Relaxed structures from a DFT study of a free-standing (100) film of 6 cation layers cut from polar orthorhombic (Pca21) ZrO2; polar axis c, with 1 × (O replaced by 2 Cl) on each face per 26 Å² cell

They can include metastable forms, forms that only their symmetry keeps from distorting, and reference structures, such as a clean host or a free molecule. Many lattices were held, and may come from another functional. Learned potentials proposed many of the starting structures, and made any amorphous part.

A film (4 Cl, 22 O and 12 Zr atoms), relaxed in r2SCAN+rVV10:
38
Lattice="5.0622 0 0 0 5.0847 0 0 0 31.2" pbc="T T F"
Cl 0.887 4.79 6.977
Cl 3.04 2.298 7.348
Zr 1.372 3.542 9.009
Zr 3.913 0.974 9.331
O 0.612 1.775 9.359
O 4.552 4.13 9.503
O 2.205 4.945 10.294
O 2.75 2.422 10.409
O 4.536 0.706 11.322
Zr 3.75 3.835 11.585
Zr 1.375 1.257 11.748
O 0.5 3.182 12.164
O 2.712 5.038 12.925
O 2.738 2.495 13.063
O 0.43 0.598 13.658
Zr 1.391 3.789 14.131
Zr 3.733 1.227 14.44
O 4.688 3.142 14.9
O 2.361 5.036 15.524
O 2.361 2.494 15.677
O 4.688 0.6 16.3
Zr 3.733 3.77 16.76
Zr 1.391 1.246 17.07
O 0.43 3.14 17.543
O 2.738 5.038 18.137
O 2.712 2.495 18.276
O 0.5 0.639 19.037
Zr 1.375 3.799 19.452
Zr 3.75 1.292 19.616
O 4.536 3.248 19.878
O 2.75 4.965 20.792
O 2.204 2.402 20.906
O 4.552 1.587 21.697
O 0.611 4.317 21.841
Zr 3.913 3.516 21.87
Zr 1.371 0.999 22.191
Cl 3.04 4.841 23.853
Cl 0.886 2.248 24.223

A film (4 Cl, 22 O and 12 Zr atoms), relaxed in r2SCAN+rVV10:
38
Lattice="5.0622 0 0 0 5.0847 0 0 0 31.5" pbc="T T F"
Cl 0.862 2.788 7.013
Cl 3.031 0.011 7.516
O 0.464 0.566 8.885
Zr 1.253 3.924 9.084
Zr 3.83 1.231 9.544
O 4.622 3.133 9.911
O 2.396 5.052 10.543
O 2.309 2.517 10.603
O 4.673 0.582 11.334
Zr 3.671 3.773 11.756
Zr 1.387 1.254 12.062
O 0.385 3.131 12.561
O 2.727 5.054 13.16
O 2.734 2.509 13.29
O 0.385 0.591 13.891
Zr 1.339 3.79 14.372
Zr 3.708 1.239 14.714
O 4.669 3.132 15.21
O 2.326 5.056 15.775
O 2.322 2.509 15.921
O 4.658 0.603 16.554
Zr 3.694 3.782 17.023
Zr 1.356 1.264 17.326
O 0.393 3.151 17.814
O 2.697 5.058 18.397
O 2.677 2.512 18.531
O 0.458 0.653 19.295
Zr 1.333 3.814 19.712
Zr 3.711 1.308 19.878
O 4.493 3.265 20.142
O 2.709 4.981 21.054
O 2.162 2.418 21.164
O 4.511 1.603 21.96
Zr 3.871 3.532 22.132
O 0.57 4.332 22.107
Zr 1.33 1.014 22.453
Cl 3.001 4.856 24.115
Cl 0.854 2.262 24.487
